Relaxed structures: Fm-3m DyH2(110) on Fm-3m CaS(100)

5 cells of DyH2(110) on 6 of CaS(100), with [1-11] along [01-3]; the film is strained by +4.3% and −1.6% in the plane and −1.1% along its normal. The learned potential PET-MAD placed the film on the substrate, for up to three pairs of terminations. DFT then relaxed up to 6 Å on each side of the interface, with the rest of the substrate held and the rest of the film rigid, and the same atoms of each slab alone.

The interface (42 Ca, 35 Dy, 70 H and 42 S atoms), relaxed in r2SCAN+rVV10:
189
Lattice="4.0193 8.0386 0 -8.0386 8.0386 0 0 0 44.8" pbc="T T F"
S -2.006 2.008 7.032
S -6.026 6.027 7.032
S -2.006 6.027 7.032
S 2.013 6.027 7.032
S -6.026 10.046 7.032
S -2.006 10.046 7.032
Ca -4.016 4.017 7.113
Ca 0.003 4.017 7.113
Ca -8.035 8.036 7.113
Ca -4.016 8.036 7.113
Ca 0.003 8.036 7.113
Ca -4.016 12.055 7.113
S 0 -0.001 9.906
Ca -2.007 2.009 9.872
S -4.019 4.019 9.906
S 0 4.019 9.906
Ca -6.027 6.028 9.872
Ca -2.007 6.028 9.872
Ca 2.012 6.028 9.872
S -4.019 8.038 9.906
S 0 8.038 9.906
Ca -6.027 10.047 9.872
Ca -2.007 10.047 9.872
S -4.019 12.057 9.906
Ca 0 0 12.729
S -2.01 2.01 12.729
Ca -4.019 4.019 12.729
Ca 0 4.019 12.729
S -6.029 6.029 12.729
S -2.01 6.029 12.729
S 2.01 6.029 12.729
Ca -4.019 8.039 12.729
Ca 0 8.039 12.729
S -6.029 10.048 12.729
S -2.01 10.048 12.729
Ca -4.019 12.058 12.729
S 0 0 15.571
Ca -2.01 2.01 15.571
S -4.019 4.019 15.571
S 0 4.019 15.571
Ca -6.029 6.029 15.571
Ca -2.01 6.029 15.571
Ca 2.01 6.029 15.571
S -4.019 8.039 15.571
S 0 8.039 15.571
Ca -6.029 10.048 15.571
Ca -2.01 10.048 15.571
S -4.019 12.058 15.571
Ca 0 0 18.413
S -2.01 2.01 18.413
Ca -4.019 4.019 18.413
Ca 0 4.019 18.413
S -6.029 6.029 18.413
S -2.01 6.029 18.413
S 2.01 6.029 18.413
Ca -4.019 8.039 18.413
Ca 0 8.039 18.413
S -6.029 10.048 18.413
S -2.01 10.048 18.413
Ca -4.019 12.058 18.413
S -0.039 4.055 21.229
Ca -6.028 6.027 21.24
S 0.037 7.999 21.228
S -4.056 8.065 21.212
S -3.984 12.03 21.209
S -4.009 4.013 21.328
Ca -2.073 6.043 21.256
Ca 2.069 6.012 21.256
S 4.01 8.042 21.331
Ca -1.958 10.029 21.253
Ca 2.009 10.047 21.296
Ca -6.08 10.067 21.254
Ca -0.012 4.174 23.966
Ca 0.003 7.874 23.961
Ca -4.218 8.171 23.959
Ca -3.822 11.924 23.953
S 2.104 5.898 24.116
S -2.117 6.154 24.118
S -1.919 9.902 24.069
S -6.111 10.198 24.075
S -2.012 14.063 24.066
S 2.012 10.043 24.295
Ca -3.958 4.072 24.404
Ca 3.955 7.971 24.392
H 0.361 4.638 26.441
H -4.792 7.944 26.421
H -3.276 12.111 26.414
H -0.394 7.368 26.452
H -3.869 5.553 26.634
H -4.206 14.486 26.642
H -2.658 3.266 26.774
Dy -2.618 7.506 26.787
H 2.603 8.745 26.777
Dy -5.456 12.529 26.777
Dy -2.028 14.047 26.814
Dy -0.497 2.663 26.927
Dy 0.446 9.348 26.933
H -1.71 9.472 26.942
H -6.38 10.572 26.945
H -3.423 8.794 28.425
H -4.658 11.248 28.42
H -1.047 4.01 28.523
Dy -3.279 4.404 28.506
H 2.145 5.653 28.483
Dy -0.02 6.003 28.527
H -2.186 6.348 28.493
H -6.624 7.232 28.5
Dy 3.237 7.602 28.503
H 1.005 7.997 28.524
Dy -5.624 9.212 28.454
Dy -2.46 10.831 28.458
H -1.458 12.812 28.497
H 0.21 1.536 28.582
H -0.258 10.472 28.586
Dy -0.43 2.785 30.329
H -2.643 3.201 30.337
H 0.566 4.813 30.31
H -3.848 5.604 30.34
H -0.611 7.189 30.311
Dy -2.836 7.616 30.298
H -5.043 8.019 30.31
H 2.597 8.803 30.336
Dy 0.385 9.217 30.329
H -1.844 9.648 30.29
H -6.241 10.395 30.289
H -3.041 12.024 30.309
Dy -5.248 12.426 30.297
Dy -2.032 14.041 30.31
H -4.236 14.44 30.338
H 0.178 1.58 32.113
H -1.027 3.992 32.113
Dy -3.238 4.394 32.113
H 2.188 5.6 32.113
Dy -0.023 6.001 32.113
H -2.233 6.404 32.113
H -6.654 7.207 32.113
Dy 3.193 7.609 32.113
H 0.982 8.011 32.113
H -3.439 8.815 32.113
Dy -5.65 9.217 32.113
H -0.224 10.423 32.113
Dy -2.434 10.825 32.113
H -4.645 11.227 32.113
H -1.429 12.834 32.113
Dy -0.424 2.787 33.913
H -2.648 3.215 33.926
H 0.568 4.823 33.926
H -3.829 5.577 33.928
H -0.614 7.184 33.928
Dy -2.836 7.61 33.913
H -5.059 8.038 33.926
H 2.602 8.792 33.928
Dy 0.38 9.217 33.913
H -1.844 9.646 33.926
H -6.241 10.4 33.928
H -3.025 12.008 33.928
Dy -5.247 12.433 33.913
Dy -2.032 14.041 33.913
H -4.255 14.469 33.926
H 0.189 1.561 35.735
H -1.04 4.018 35.737
H 2.176 5.625 35.737
H -2.223 6.385 35.735
H -6.667 7.233 35.737
H 0.993 7.992 35.735
H -3.451 8.841 35.737
H -0.236 10.449 35.737
H -4.634 11.208 35.735
H -1.419 12.815 35.735
Dy -3.237 4.395 35.796
Dy -0.021 6.003 35.796
Dy 3.194 7.611 35.796
Dy -5.648 9.218 35.796
Dy -2.433 10.826 35.796
Dy -0.419 2.79 37.362
Dy -2.83 7.613 37.362
Dy 0.385 9.221 37.362
Dy -5.242 12.436 37.362
Dy -2.026 14.044 37.362
H -2.597 3.127 37.706
H 0.619 4.735 37.706
H -3.871 5.675 37.697
H -0.656 7.283 37.697
H -5.008 7.95 37.706
H 2.56 8.891 37.697
H -1.793 9.558 37.706
H -6.283 10.498 37.697
H -3.067 12.106 37.697
H -4.204 14.381 37.706

The strained slab of Fm-3m DyH2(110) alone (35 Dy and 70 H atoms), relaxed in r2SCAN+rVV10:
105
Lattice="4.0193 8.0386 0 -8.0386 8.0386 0 0 0 25.6" pbc="T T F"
H -2.611 3.129 7.3
H 0.604 4.737 7.3
H -3.87 5.646 7.301
H -0.655 7.254 7.301
H -5.023 7.953 7.3
H 2.56 8.862 7.301
H -1.807 9.56 7.3
H -6.282 10.469 7.301
H -3.067 12.077 7.301
H -4.219 14.383 7.3
Dy -0.427 2.78 7.589
Dy -2.839 7.603 7.589
Dy 0.376 9.211 7.589
Dy -5.251 12.426 7.589
Dy -2.035 14.034 7.589
H 0.19 1.544 9.192
H -1.046 4.015 9.193
Dy -3.241 4.387 9.166
H 2.17 5.622 9.193
Dy -0.026 5.995 9.166
H -2.222 6.368 9.192
H -6.673 7.23 9.193
Dy 3.19 7.603 9.166
H 0.994 7.975 9.192
H -3.457 8.838 9.193
Dy -5.653 9.21 9.166
H -0.242 10.446 9.193
Dy -2.437 10.818 9.166
H -4.633 11.191 9.192
H -1.418 12.799 9.192
Dy -0.429 2.779 11.005
H -2.647 3.199 11.005
H 0.568 4.807 11.005
H -3.837 5.574 11.005
H -0.622 7.182 11.005
Dy -2.84 7.602 11.005
H -5.059 8.022 11.005
H 2.594 8.789 11.005
Dy 0.375 9.21 11.005
H -1.843 9.63 11.005
H -6.249 10.397 11.005
H -3.033 12.005 11.005
Dy -5.252 12.425 11.005
Dy -2.036 14.033 11.005
H -4.255 14.453 11.005
H 0.174 1.572 12.802
H -1.032 3.984 12.802
Dy -3.242 4.386 12.802
H 2.184 5.592 12.802
Dy -0.027 5.994 12.802
H -2.238 6.396 12.802
H -6.659 7.199 12.802
Dy 3.189 7.601 12.802
H 0.978 8.003 12.802
H -3.443 8.807 12.802
Dy -5.654 9.209 12.802
H -0.228 10.415 12.802
Dy -2.439 10.817 12.802
H -4.649 11.219 12.802
H -1.434 12.826 12.802
Dy -0.428 2.779 14.602
H -2.652 3.207 14.615
H 0.563 4.815 14.615
H -3.833 5.569 14.618
H -0.618 7.176 14.618
Dy -2.84 7.602 14.602
H -5.064 8.03 14.615
H 2.598 8.784 14.618
Dy 0.376 9.21 14.602
H -1.848 9.638 14.615
H -6.245 10.392 14.618
H -3.029 12 14.618
Dy -5.251 12.425 14.602
Dy -2.036 14.033 14.602
H -4.26 14.461 14.615
H 0.184 1.553 16.424
H -1.044 4.01 16.426
H 2.171 5.617 16.426
H -2.227 6.377 16.424
H -6.671 7.225 16.426
H 0.988 7.984 16.424
H -3.456 8.833 16.426
H -0.24 10.441 16.426
H -4.639 11.2 16.424
H -1.423 12.807 16.424
Dy -3.241 4.387 16.485
Dy -0.026 5.995 16.485
Dy 3.19 7.603 16.485
Dy -5.653 9.21 16.485
Dy -2.437 10.818 16.485
Dy -0.423 2.782 18.052
Dy -2.835 7.605 18.052
Dy 0.381 9.213 18.052
Dy -5.246 12.428 18.052
Dy -2.031 14.036 18.052
H -2.601 3.119 18.395
H 0.615 4.727 18.395
H -3.875 5.667 18.387
H -0.66 7.275 18.387
H -5.012 7.942 18.395
H 2.555 8.883 18.387
H -1.797 9.55 18.395
H -6.287 10.491 18.387
H -3.072 12.098 18.387
H -4.209 14.373 18.395
